Relaxed structures: I4/mcm Ta5Si3(101) on P3121 AlPO4(10-10)

2 cells of Ta5Si3(101) on 2 of AlPO4(10-10), with [010] along [1-210]; the film is strained by −1.5% and −2.5% in the plane and +1.8% along its normal. The learned potential PET-MAD placed the film on the substrate, for up to three pairs of terminations. DFT then relaxed up to 6 Å on each side of the interface, with the rest of the substrate held and the rest of the film rigid, and the same atoms of each slab alone.

The strained slab of I4/mcm Ta5Si3(101) alone (36 Si and 60 Ta atoms), relaxed in r2SCAN+rVV10:
96
Lattice="9.7838 0 0 0 10.8831 0 0 0 25.92" pbc="T T F"
Ta 7.856 4.819 6.552
Ta 2.964 10.26 6.552
Ta 3.333 3.301 7.024
Ta 8.225 8.742 7.024
Si 8.805 2.555 7.304
Si 3.913 7.997 7.304
Si 5.528 4.54 7.421
Si 0.636 9.981 7.421
Ta 0.793 4.426 7.535
Ta 5.684 9.867 7.535
Ta 6.261 2.068 7.609
Ta 1.369 7.509 7.609
Ta 1.384 1.545 7.946
Ta 6.276 6.987 7.946
Si 3.946 1.106 8.212
Si 8.838 6.547 8.212
Ta 8.311 0.258 8.488
Ta 3.419 5.7 8.488
Ta 7.686 4.408 9.186
Ta 2.794 9.85 9.186
Si 2.3 3.599 9.551
Si 7.192 9.041 9.551
Ta 4.853 3.166 9.813
Ta 9.745 8.608 9.813
Ta 5.569 0.12 9.936
Ta 0.677 5.562 9.936
Si 0.665 0.165 9.998
Si 5.556 5.606 9.998
Ta 9.728 2.641 10.164
Ta 4.836 8.083 10.164
Si 7.179 2.13 10.367
Si 2.287 7.571 10.367
Ta 2.827 1.391 10.826
Ta 7.719 6.833 10.826
Ta 8.301 0.041 11.471
Ta 3.409 5.483 11.471
Si 8.854 4.715 11.862
Si 3.962 10.157 11.862
Ta 6.315 4.225 12.127
Ta 1.423 9.667 12.127
Si 0.674 1.252 12.281
Ta 5.593 1.254 12.281
Ta 0.701 6.696 12.281
Si 5.566 6.693 12.281
Ta 1.422 3.721 12.433
Ta 6.314 9.162 12.433
Si 3.963 3.25 12.687
Si 8.855 8.692 12.687
Ta 8.315 2.472 13.096
Ta 3.423 7.913 13.096
Ta 2.833 1.161 13.768
Ta 7.725 6.603 13.768
Si 7.184 0.382 14.176
Si 2.292 5.823 14.176
Ta 4.833 5.35 14.43
Ta 9.725 10.792 14.43
Si 0.686 2.378 14.561
Ta 5.561 2.375 14.582
Ta 0.669 7.816 14.582
Si 5.578 7.819 14.561
Ta 9.722 4.836 14.721
Ta 4.83 10.277 14.721
Si 7.187 4.363 14.983
Si 2.295 9.805 14.983
Ta 2.852 3.569 15.366
Ta 7.744 9.01 15.366
Ta 8.326 2.269 16.057
Ta 3.434 7.711 16.057
Si 3.985 1.453 16.456
Si 8.877 6.895 16.456
Ta 1.442 1.021 16.657
Ta 6.333 6.463 16.657
Si 0.686 3.502 16.847
Si 5.578 8.943 16.847
Ta 5.612 3.485 16.899
Ta 0.72 8.927 16.899
Ta 6.346 0.502 16.99
Ta 1.454 5.944 16.99
Si 3.989 5.432 17.181
Si 8.881 10.873 17.181
Ta 8.289 4.668 17.77
Ta 3.397 10.109 17.77
Ta 2.902 3.359 18.308
Ta 7.794 8.8 18.308
Ta 9.67 2.013 18.787
Si 7.138 2.541 18.843
Ta 4.778 7.455 18.787
Si 2.247 7.983 18.843
Ta 4.778 1.51 19.096
Ta 9.67 6.952 19.096
Si 0.724 4.501 19.181
Ta 5.446 4.582 19.216
Si 5.616 9.942 19.181
Ta 0.554 10.024 19.216
Si 2.227 1.055 19.36
Si 7.118 6.497 19.36

The interface (30 Al, 120 O, 30 P, 36 Si and 60 Ta atoms), relaxed in r2SCAN+rVV10:
276
Lattice="9.7838 0 0 0 10.8831 0 0 0 50.4" pbc="T T F"
O 4.5 2.461 6.558
O 9.392 2.461 6.558
O 2.451 1.32 7.596
O 7.343 1.32 7.596
P 3.928 1.812 7.723
P 8.82 1.812 7.723
O 4.664 0.504 8.23
O 9.556 0.504 8.23
Al 1.43 0.247 8.398
Al 6.322 0.247 8.398
O 3.707 8.447 8.933
O 8.599 8.447 8.933
O 3.943 2.711 9.027
O 8.835 2.711 9.027
O 1.906 10.123 9.659
O 6.798 10.123 9.659
P 2.846 8.904 10.018
P 7.738 8.904 10.018
Al 3.436 2.731 10.622
Al 8.328 2.731 10.622
O 1.879 7.85 10.604
O 6.77 7.85 10.604
O 1.774 2.127 10.794
O 6.666 2.127 10.794
O 3.637 9.487 11.263
O 8.529 9.487 11.263
O 3.629 4.21 11.447
O 8.521 4.21 11.447
O 4.44 1.387 11.743
O 9.332 1.387 11.743
O 4.465 6.528 11.848
O 9.356 6.528 11.848
Al 1.153 7.257 12.025
Al 6.044 7.257 12.025
P 1.083 1.711 12.094
P 5.975 1.711 12.094
P 3.583 5.421 12.396
P 8.475 5.421 12.396
Al 3.459 10.724 12.401
Al 8.351 10.724 12.401
O 2.152 5.903 12.584
O 7.044 5.903 12.584
O 1.815 0.494 12.651
O 6.707 0.494 12.651
O 1.104 2.861 13.081
O 5.995 2.861 13.081
O 1.078 8.542 13.242
O 5.97 8.542 13.242
O 4.102 4.93 13.752
O 8.993 4.93 13.752
O 4.196 10.214 13.888
O 9.088 10.214 13.888
Al 0.189 3.628 14.369
Al 5.081 3.628 14.369
P 0.192 9.069 14.369
P 5.083 9.069 14.369
O 4.196 7.925 14.851
O 9.088 7.925 14.851
O 4.102 2.325 14.987
O 8.993 2.325 14.987
O 1.083 9.581 15.494
O 5.975 9.581 15.494
O 1.154 4.297 15.644
O 6.046 4.297 15.644
O 2.153 1.303 16.112
O 7.045 1.303 16.112
O 1.988 6.586 16.126
O 6.88 6.586 16.126
P 3.573 1.814 16.322
P 8.465 1.814 16.322
Al 3.575 7.255 16.324
Al 8.466 7.255 16.324
Al 1.129 0 16.651
Al 6.021 0 16.651
P 1.127 5.442 16.653
P 6.019 5.442 16.653
O 4.434 0.669 16.849
O 9.326 0.669 16.849
O 4.599 5.953 16.863
O 9.491 5.953 16.863
O 3.6 2.959 17.331
O 8.492 2.959 17.331
O 3.529 8.558 17.481
O 8.421 8.558 17.481
O 1.656 4.93 17.988
O 6.548 4.93 17.988
O 1.75 10.214 18.124
O 6.642 10.214 18.124
Al 2.635 3.628 18.606
Al 7.526 3.628 18.606
P 2.638 9.069 18.606
P 7.529 9.069 18.606
O 1.75 7.925 19.087
O 6.642 7.925 19.087
O 1.656 2.325 19.223
O 6.548 2.325 19.223
O 3.529 9.581 19.731
O 8.421 9.581 19.731
O 3.6 4.297 19.881
O 8.492 4.297 19.881
O 4.599 1.303 20.349
O 9.491 1.303 20.349
O 4.434 6.586 20.362
O 9.326 6.586 20.362
P 1.127 1.814 20.558
P 6.019 1.814 20.558
Al 1.129 7.255 20.561
Al 6.021 7.255 20.561
Al 3.575 0 20.887
Al 8.466 0 20.887
P 3.573 5.442 20.89
P 8.465 5.442 20.89
O 1.988 0.669 21.086
O 6.88 0.669 21.086
O 2.153 5.953 21.1
O 7.045 5.953 21.1
O 1.154 2.959 21.567
O 6.046 2.959 21.567
O 1.083 8.558 21.717
O 5.975 8.558 21.717
O 4.102 4.93 22.225
O 8.993 4.93 22.225
O 4.196 10.214 22.361
O 9.088 10.214 22.361
Al 0.189 3.628 22.842
Al 5.081 3.628 22.842
P 0.192 9.069 22.842
P 5.083 9.069 22.842
O 4.196 7.925 23.324
O 9.088 7.925 23.324
O 4.102 2.325 23.46
O 8.993 2.325 23.46
O 1.2 4.552 23.926
O 1.07 9.586 23.99
O 5.975 9.578 23.969
O 6 4.403 24.096
O 6.666 6.794 24.471
O 7.121 1.178 24.604
O 1.861 6.9 24.616
O 2.219 1.226 24.651
P 3.622 1.789 24.814
P 8.507 1.76 24.805
Al 8.302 7.444 24.794
Al 3.525 7.55 24.916
P 1.1 5.629 24.996
P 5.966 5.576 25.059
O 9.312 5.873 25.26
Al 1.212 10.793 25.298
Al 6.083 10.783 25.264
O 4.545 0.728 25.374
O 9.447 0.719 25.37
O 4.427 5.896 25.392
O 3.621 3.01 25.735
O 8.451 2.978 25.733
O 8.444 8.529 26.055
O 3.892 8.745 26.125
Al 8.343 4.556 26.328
O 1.712 5.077 26.264
O 6.697 5.165 26.328
Al 3.373 4.558 26.375
O 6.678 10.127 26.71
O 1.991 10.18 26.715
P 7.817 9.251 27.349
P 3.017 9.23 27.387
O 9.133 4.605 27.792
O 2.391 7.914 27.829
O 3.813 4.6 27.951
O 7.112 8.115 28.113
O 8.842 10.021 28.057
O 0.307 6.821 28.467
O 3.718 9.878 28.567
O 5.196 6.418 28.843
P 9.323 5.624 28.921
P 4.219 5.327 29.24
O 7.936 5.892 29.549
Al 1.757 7.471 29.457
Al 6.522 7.372 29.623
O 2.897 5.95 29.8
O 4.862 4.196 30.022
O 0.302 4.813 30.001
Ta 3.627 9.86 30.868
Ta 8.462 4.64 31.375
Ta 6.162 0.189 31.743
Si 1.509 0.282 31.7
Ta 1.444 5.616 31.727
Si 8.058 9.287 31.744
Ta 5.65 3.384 31.765
Ta 0.899 8.689 31.822
Si 6.361 5.814 32.016
Si 3.094 3.754 32.061
Ta 5.699 8.256 32.103
Si 7.945 2.313 32.303
Ta 0.747 2.723 32.321
Si 3.201 7.772 32.426
Ta 3.655 1.381 32.701
Ta 8.56 6.965 32.841
Ta 9.135 0.216 33.32
Ta 4.234 5.644 33.45
Si 9.664 4.832 33.818
Si 4.752 10.24 33.816
Ta 2.211 9.787 34.036
Ta 6.391 1.328 34.13
Ta 1.513 6.792 34.143
Ta 7.114 4.341 34.163
Si 1.517 1.334 34.26
Si 6.383 6.826 34.254
Ta 7.114 9.324 34.397
Ta 2.201 3.844 34.499
Si 4.755 3.333 34.556
Si 9.665 8.831 34.643
Ta 9.13 2.579 35.064
Ta 4.231 8.051 35.077
Ta 3.661 1.265 35.718
Ta 8.528 6.715 35.73
Si 7.976 0.485 36.094
Si 3.089 5.931 36.115
Ta 5.63 5.455 36.402
Ta 0.73 10.882 36.357
Ta 6.332 2.466 36.496
Ta 1.457 7.904 36.506
Si 6.378 7.915 36.54
Si 1.481 2.446 36.56
Ta 0.738 4.933 36.684
Ta 5.63 10.375 36.684
Si 7.981 4.463 36.938
Si 3.089 9.904 36.938
Ta 3.629 3.684 37.347
Ta 8.521 9.126 37.347
Ta 9.111 2.373 38.019
Ta 4.219 7.815 38.019
Si 4.76 1.594 38.427
Si 9.652 7.035 38.427
Ta 2.219 1.121 38.681
Ta 7.111 6.562 38.681
Si 1.472 3.591 38.835
Ta 6.391 3.59 38.835
Ta 1.499 9.032 38.835
Si 6.364 9.033 38.835
Ta 7.112 0.617 38.987
Ta 2.22 6.059 38.987
Si 9.649 0.127 39.257
Si 4.757 5.568 39.257
Ta 9.094 4.795 39.619
Ta 4.202 10.236 39.619
Ta 3.619 3.456 40.291
Ta 8.511 8.898 40.291
Si 7.961 2.676 40.701
Si 3.069 8.117 40.701
Ta 0.722 2.197 40.908
Ta 5.614 7.638 40.908
Si 1.48 4.691 41.084
Si 6.372 10.132 41.084
Ta 6.326 4.681 41.2
Ta 1.434 10.123 41.2
Ta 5.608 1.682 41.291
Ta 0.716 7.124 41.291
Si 3.076 1.192 41.49
Si 7.968 6.633 41.49
Ta 8.504 0.441 42.009
Ta 3.612 5.882 42.009
Ta 9.126 4.522 42.558
Ta 4.234 9.964 42.558
Ta 2.248 3.218 43.055
Ta 7.14 8.659 43.055
Si 4.756 3.901 43.243
Si 9.648 9.342 43.243
Ta 7.067 2.742 43.377
Ta 2.175 8.184 43.377
Si 6.427 0.229 43.583
Ta 1.684 0.401 43.552
Si 9.666 2.218 43.626
Si 1.535 5.67 43.583
Ta 6.576 5.843 43.552
Si 4.774 7.659 43.626
Ta 4.278 1.495 43.939
Ta 9.17 6.936 43.939

The strained slab of I4/mcm Ta5Si3(101) alone (36 Si and 60 Ta atoms), relaxed in r2SCAN+rVV10:
96
Lattice="9.7838 0 0 0 10.8831 0 0 0 25.6" pbc="T T F"
Ta 8.456 4.529 6.489
Ta 3.564 9.971 6.489
Ta 6.111 0.161 6.931
Si 1.366 0.311 6.875
Si 3.051 3.821 6.867
Ta 1.219 5.602 6.931
Si 6.258 5.753 6.875
Si 7.943 9.262 6.868
Ta 5.624 3.257 7.072
Ta 0.732 8.698 7.071
Si 7.934 2.225 7.41
Ta 0.708 2.799 7.368
Si 3.042 7.666 7.41
Ta 5.6 8.241 7.368
Ta 3.54 1.481 7.884
Ta 8.432 6.923 7.884
Ta 9.066 0.172 8.472
Ta 4.174 5.614 8.472
Si 9.568 4.834 8.97
Si 4.676 10.275 8.97
Ta 7.028 4.353 9.178
Ta 2.136 9.795 9.178
Ta 6.325 1.345 9.27
Ta 1.433 6.786 9.27
Si 1.411 1.341 9.376
Si 6.302 6.783 9.376
Ta 2.139 3.84 9.539
Ta 7.031 9.282 9.539
Si 4.694 3.352 9.753
Si 9.586 8.793 9.753
Ta 9.054 2.57 10.185
Ta 4.162 8.012 10.185
Ta 3.569 1.248 10.848
Ta 8.461 6.689 10.848
Si 7.906 0.465 11.213
Si 3.014 5.907 11.213
Ta 5.545 5.433 11.507
Ta 0.653 10.875 11.507
Ta 6.271 2.443 11.636
Ta 1.379 7.885 11.636
Si 1.408 2.448 11.655
Si 6.3 7.889 11.655
Ta 0.662 4.919 11.801
Ta 5.554 10.36 11.801
Si 7.906 4.448 12.056
Si 3.014 9.89 12.056
Ta 3.553 3.67 12.464
Ta 8.445 9.111 12.464
Ta 9.035 2.359 13.136
Ta 4.143 7.8 13.136
Si 4.685 1.58 13.544
Si 9.576 7.021 13.544
Ta 2.144 1.107 13.799
Ta 7.035 6.548 13.799
Si 1.397 3.577 13.952
Ta 6.315 3.576 13.952
Ta 1.424 9.018 13.952
Si 6.289 9.019 13.952
Ta 7.037 0.603 14.104
Ta 2.145 6.044 14.104
Si 9.574 0.113 14.374
Si 4.682 5.554 14.374
Ta 9.019 4.78 14.737
Ta 4.127 10.222 14.737
Ta 3.543 3.442 15.408
Ta 8.435 8.883 15.408
Si 7.886 2.662 15.819
Si 2.994 8.103 15.819
Ta 0.646 2.183 16.025
Ta 5.538 7.624 16.025
Si 1.404 4.676 16.201
Si 6.296 10.118 16.201
Ta 6.25 4.667 16.317
Ta 1.358 10.108 16.317
Ta 5.532 1.668 16.408
Ta 0.64 7.109 16.408
Si 3.001 1.177 16.607
Si 7.893 6.619 16.607
Ta 8.429 0.426 17.126
Ta 3.537 5.868 17.126
Ta 9.051 4.508 17.675
Ta 4.159 9.95 17.675
Ta 2.173 3.203 18.173
Ta 7.065 8.645 18.173
Si 4.68 3.887 18.36
Si 9.572 9.328 18.36
Ta 6.992 2.728 18.494
Ta 2.1 8.17 18.494
Si 6.351 0.214 18.701
Ta 1.609 0.387 18.669
Si 9.591 2.204 18.743
Si 1.459 5.656 18.701
Ta 6.5 5.829 18.669
Si 4.699 7.645 18.743
Ta 4.203 1.481 19.056
Ta 9.095 6.922 19.056

The interface (30 Al, 120 O, 30 P, 36 Si and 60 Ta atoms), relaxed in r2SCAN+rVV10:
276
Lattice="9.7838 0 0 0 10.8831 0 0 0 51.2" pbc="T T F"
O 4.5 2.461 6.823
O 9.392 2.461 6.823
O 2.451 1.32 7.861
O 7.343 1.32 7.861
P 3.928 1.812 7.988
P 8.82 1.812 7.988
O 4.664 0.504 8.495
O 9.556 0.504 8.495
Al 1.43 0.247 8.663
Al 6.322 0.247 8.663
O 3.707 8.447 9.198
O 8.599 8.447 9.198
O 3.943 2.711 9.292
O 8.835 2.711 9.292
O 1.906 10.123 9.924
O 6.798 10.123 9.924
P 2.846 8.904 10.283
P 7.738 8.904 10.283
Al 3.436 2.731 10.887
Al 8.328 2.731 10.887
O 1.879 7.85 10.869
O 6.77 7.85 10.869
O 1.774 2.127 11.059
O 6.666 2.127 11.059
O 3.637 9.487 11.528
O 8.529 9.487 11.528
O 3.629 4.21 11.712
O 8.521 4.21 11.712
O 4.44 1.387 12.008
O 9.332 1.387 12.008
O 4.465 6.528 12.114
O 9.356 6.528 12.114
Al 1.153 7.257 12.291
Al 6.044 7.257 12.291
P 1.083 1.711 12.359
P 5.975 1.711 12.359
P 3.583 5.421 12.661
P 8.475 5.421 12.661
Al 3.459 10.724 12.666
Al 8.351 10.724 12.666
O 2.152 5.903 12.849
O 7.044 5.903 12.849
O 1.815 0.494 12.917
O 6.707 0.494 12.917
O 1.104 2.861 13.346
O 5.995 2.861 13.346
O 1.078 8.542 13.507
O 5.97 8.542 13.507
O 4.102 4.93 14.017
O 8.993 4.93 14.017
O 4.196 10.214 14.153
O 9.088 10.214 14.153
Al 0.189 3.628 14.634
Al 5.081 3.628 14.634
P 0.192 9.069 14.634
P 5.083 9.069 14.634
O 4.196 7.925 15.116
O 9.088 7.925 15.116
O 4.102 2.325 15.252
O 8.993 2.325 15.252
O 1.083 9.581 15.759
O 5.975 9.581 15.759
O 1.154 4.297 15.909
O 6.046 4.297 15.909
O 2.153 1.303 16.377
O 7.045 1.303 16.377
O 1.988 6.586 16.391
O 6.88 6.586 16.391
P 3.573 1.814 16.587
P 8.465 1.814 16.587
Al 3.575 7.255 16.589
Al 8.466 7.255 16.589
Al 1.129 0 16.916
Al 6.021 0 16.916
P 1.127 5.442 16.919
P 6.019 5.442 16.919
O 4.434 0.669 17.115
O 9.326 0.669 17.115
O 4.599 5.953 17.128
O 9.491 5.953 17.128
O 3.6 2.959 17.596
O 8.492 2.959 17.596
O 3.529 8.558 17.746
O 8.421 8.558 17.746
O 1.656 4.93 18.253
O 6.548 4.93 18.253
O 1.75 10.214 18.39
O 6.642 10.214 18.39
Al 2.635 3.628 18.871
Al 7.526 3.628 18.871
P 2.638 9.069 18.871
P 7.529 9.069 18.871
O 1.75 7.925 19.352
O 6.642 7.925 19.352
O 1.656 2.325 19.489
O 6.548 2.325 19.489
O 3.529 9.581 19.996
O 8.421 9.581 19.996
O 3.6 4.297 20.146
O 8.492 4.297 20.146
O 4.599 1.303 20.614
O 9.491 1.303 20.614
O 4.434 6.586 20.627
O 9.326 6.586 20.627
P 1.127 1.814 20.823
P 6.019 1.814 20.823
Al 1.129 7.255 20.826
Al 6.021 7.255 20.826
Al 3.575 0 21.153
Al 8.466 0 21.153
P 3.573 5.442 21.155
P 8.465 5.442 21.155
O 1.988 0.669 21.351
O 6.88 0.669 21.351
O 2.153 5.953 21.365
O 7.045 5.953 21.365
O 1.154 2.959 21.832
O 6.046 2.959 21.832
O 1.083 8.558 21.983
O 5.975 8.558 21.983
O 4.102 4.93 22.49
O 8.993 4.93 22.49
O 4.196 10.214 22.626
O 9.088 10.214 22.626
Al 0.189 3.628 23.108
Al 5.081 3.628 23.108
P 0.192 9.069 23.108
P 5.083 9.069 23.108
O 4.196 7.925 23.589
O 9.088 7.925 23.589
O 4.102 2.325 23.725
O 8.993 2.325 23.725
O 1.092 9.587 24.224
O 5.977 9.595 24.23
O 1.121 4.436 24.34
O 6.071 4.44 24.287
O 6.73 6.809 24.825
O 7.071 1.354 24.877
O 1.831 6.787 24.856
O 2.185 1.245 24.963
P 3.6 1.792 25.084
P 8.509 1.809 25.081
Al 3.488 7.422 25.102
Al 8.371 7.468 25.108
P 6.013 5.555 25.311
P 1.112 5.547 25.371
Al 6.09 10.878 25.447
Al 1.164 10.768 25.549
O 4.508 0.701 25.611
O 9.389 0.692 25.597
O 4.459 5.835 25.618
O 9.352 5.866 25.728
O 3.638 3.003 26.026
O 8.585 3.01 26.043
O 8.597 8.715 26.214
O 3.726 8.509 26.373
O 1.81 5.054 26.629
O 6.685 5.085 26.587
Al 3.491 4.54 26.738
Al 8.337 4.529 26.76
O 1.815 9.957 26.902
O 6.838 10.354 26.864
P 7.951 9.462 27.481
P 2.868 9.053 27.609
O 2.148 7.757 28.128
O 4.225 4.605 28.227
O 7.184 8.323 28.17
O 8.95 10.178 28.275
O 8.705 4.536 28.392
O 3.667 9.727 28.644
O 5.389 6.672 28.988
O 0.726 5.836 29.38
P 4.757 5.367 29.464
P 9.118 5.315 29.647
Al 6.688 7.652 29.678
Al 2.021 7.05 29.753
O 8.105 6.46 29.894
O 5.731 4.463 30.161
O 3.405 5.826 30.161
O 8.947 4.339 30.831
Si 5.439 1.799 31.867
Ta 7.109 3.66 31.851
Si 6.912 9.139 31.861
Ta 2.338 9.164 31.865
Ta 2.937 1.281 32.06
Si 2.172 3.711 32.068
Ta 7.854 6.85 32.108
Si 0.628 7.299 32.052
Ta 7.748 0.761 32.312
Ta 3.022 6.201 32.331
Si 0.571 0.379 32.459
Si 5.529 5.872 32.592
Ta 0.094 4.96 32.936
Ta 4.903 10.399 32.919
Ta 9.187 9.144 33.433
Ta 4.382 3.659 33.467
Si 8.724 2.818 33.836
Si 3.815 8.307 33.92
Ta 1.475 2.377 34.231
Ta 7.136 4.81 34.246
Ta 6.383 7.866 34.226
Ta 2.165 10.244 34.261
Si 2.232 4.825 34.367
Si 7.087 10.311 34.369
Ta 6.364 1.894 34.495
Ta 1.49 7.322 34.538
Si 3.803 1.391 34.718
Si 8.721 6.883 34.754
Ta 9.248 0.629 35.163
Ta 4.366 6.08 35.166
Ta 0.059 4.761 35.815
Ta 4.925 10.199 35.825
Si 5.5 3.962 36.173
Si 0.586 9.402 36.19
Ta 2.968 3.485 36.497
Ta 7.847 8.944 36.5
Ta 2.226 0.5 36.611
Si 7.093 0.521 36.633
Si 2.215 5.944 36.642
Ta 7.128 5.944 36.607
Ta 7.839 2.988 36.767
Ta 2.934 8.423 36.776
Si 0.602 2.509 37.035
Si 5.493 7.951 37.035
Ta 4.954 1.731 37.443
Ta 0.062 7.172 37.443
Ta 9.256 0.419 38.115
Ta 4.364 5.861 38.115
Si 8.714 5.082 38.524
Si 3.823 10.523 38.524
Ta 1.472 4.609 38.778
Ta 6.364 10.05 38.778
Ta 2.192 1.637 38.931
Si 7.11 1.638 38.931
Si 2.219 7.08 38.931
Ta 7.084 7.078 38.931
Ta 6.362 4.105 39.083
Ta 1.47 9.547 39.083
Si 3.821 3.632 39.336
Si 8.713 9.073 39.336
Ta 9.266 2.853 39.721
Ta 4.375 8.295 39.721
Ta 4.949 1.505 40.384
Ta 0.057 6.947 40.384
Si 0.61 0.758 40.809
Si 5.502 6.2 40.809
Ta 7.854 0.253 41.031
Ta 2.963 5.694 41.031
Si 7.119 2.727 41.193
Ta 2.222 2.768 41.247
Si 2.227 8.168 41.193
Ta 7.114 8.209 41.247
Ta 7.841 5.166 41.375
Ta 2.949 10.608 41.375
Si 0.608 4.724 41.644
Si 5.5 10.165 41.644
Ta 5.006 3.945 42.035
Ta 0.115 9.386 42.035
Ta 9.257 2.603 42.692
Ta 4.365 8.044 42.692
Si 3.79 1.815 43.005
Si 8.682 7.257 43.005
Ta 6.358 1.352 43.224
Ta 1.466 6.794 43.224
Ta 1.485 0.768 43.524
Ta 6.377 6.209 43.524
Ta 2.119 3.86 43.647
Ta 7.011 9.302 43.647
Si 8.714 0.336 43.93
Si 7.193 3.749 43.863
Si 3.822 5.778 43.93
Si 2.301 9.191 43.863
Ta 9.314 5.055 44.136
Ta 4.422 10.497 44.136
Ta 4.837 3.516 44.655
Ta 9.729 8.958 44.655

The strained slab of I4/mcm Ta5Si3(101) alone (36 Si and 60 Ta atoms), relaxed in r2SCAN+rVV10:
96
Lattice="9.7838 0 0 0 10.8831 0 0 0 25.92" pbc="T T F"
Si 5.487 1.694 6.539
Si 0.595 7.136 6.539
Ta 7.185 3.597 6.676
Si 2.117 3.658 6.704
Ta 2.293 9.038 6.676
Si 7.009 9.099 6.704
Ta 2.952 1.195 6.754
Ta 7.844 6.637 6.754
Ta 7.808 0.712 7.067
Ta 2.916 6.153 7.067
Si 0.6 0.217 7.155
Si 5.491 5.658 7.155
Ta 9.746 4.819 7.587
Ta 4.854 10.26 7.588
Ta 4.336 3.538 8.128
Ta 9.228 8.98 8.128
Si 8.663 2.76 8.721
Si 3.771 8.202 8.721
Ta 1.431 2.239 8.887
Ta 6.323 7.681 8.888
Si 2.164 4.699 9.027
Ta 7.033 4.696 9.017
Ta 2.141 10.138 9.017
Si 7.056 10.141 9.027
Ta 6.328 1.746 9.21
Ta 1.436 7.187 9.21
Si 3.772 1.296 9.419
Si 8.664 6.737 9.419
Ta 9.205 0.485 9.852
Ta 4.313 5.927 9.852
Ta 9.78 4.644 10.522
Ta 4.888 10.085 10.522
Si 5.436 3.842 10.926
Si 0.544 9.283 10.926
Ta 2.902 3.37 11.177
Ta 7.794 8.811 11.177
Ta 2.191 0.391 11.322
Si 7.055 0.389 11.338
Si 2.163 5.83 11.338
Ta 7.083 5.833 11.322
Ta 7.786 2.863 11.482
Ta 2.894 8.305 11.482
Si 0.554 2.389 11.742
Si 5.446 7.83 11.742
Ta 4.906 1.61 12.15
Ta 0.014 7.052 12.15
Ta 9.208 0.299 12.822
Ta 4.316 5.741 12.822
Si 8.667 4.962 13.23
Si 3.775 10.403 13.23
Ta 1.424 4.488 13.485
Ta 6.316 9.93 13.485
Ta 2.144 1.516 13.638
Si 7.062 1.518 13.638
Si 2.171 6.959 13.638
Ta 7.036 6.958 13.638
Ta 6.314 3.985 13.79
Ta 1.423 9.426 13.79
Si 3.773 3.511 14.043
Si 8.665 8.953 14.043
Ta 9.219 2.733 14.428
Ta 4.327 8.174 14.428
Ta 4.901 1.385 15.091
Ta 0.009 6.827 15.091
Si 0.562 0.638 15.516
Si 5.454 6.08 15.516
Ta 7.807 0.132 15.738
Ta 2.915 5.574 15.738
Si 7.071 2.606 15.899
Si 2.179 8.048 15.899
Ta 2.174 2.647 15.954
Ta 7.066 8.089 15.954
Ta 7.793 5.046 16.082
Ta 2.901 10.487 16.082
Si 0.56 4.604 16.35
Si 5.452 10.045 16.35
Ta 4.958 3.824 16.742
Ta 0.067 9.266 16.742
Ta 9.209 2.482 17.399
Ta 4.317 7.924 17.399
Si 3.743 1.695 17.712
Si 8.634 7.136 17.712
Ta 6.31 1.232 17.93
Ta 1.418 6.674 17.93
Ta 1.437 0.647 18.231
Ta 6.329 6.089 18.231
Ta 2.071 3.74 18.354
Ta 6.963 9.182 18.354
Si 8.666 0.216 18.637
Si 7.145 3.629 18.57
Si 3.774 5.657 18.637
Si 2.253 9.07 18.57
Ta 9.266 4.935 18.842
Ta 4.375 10.377 18.842
Ta 4.789 3.396 19.362
Ta 9.681 8.837 19.362
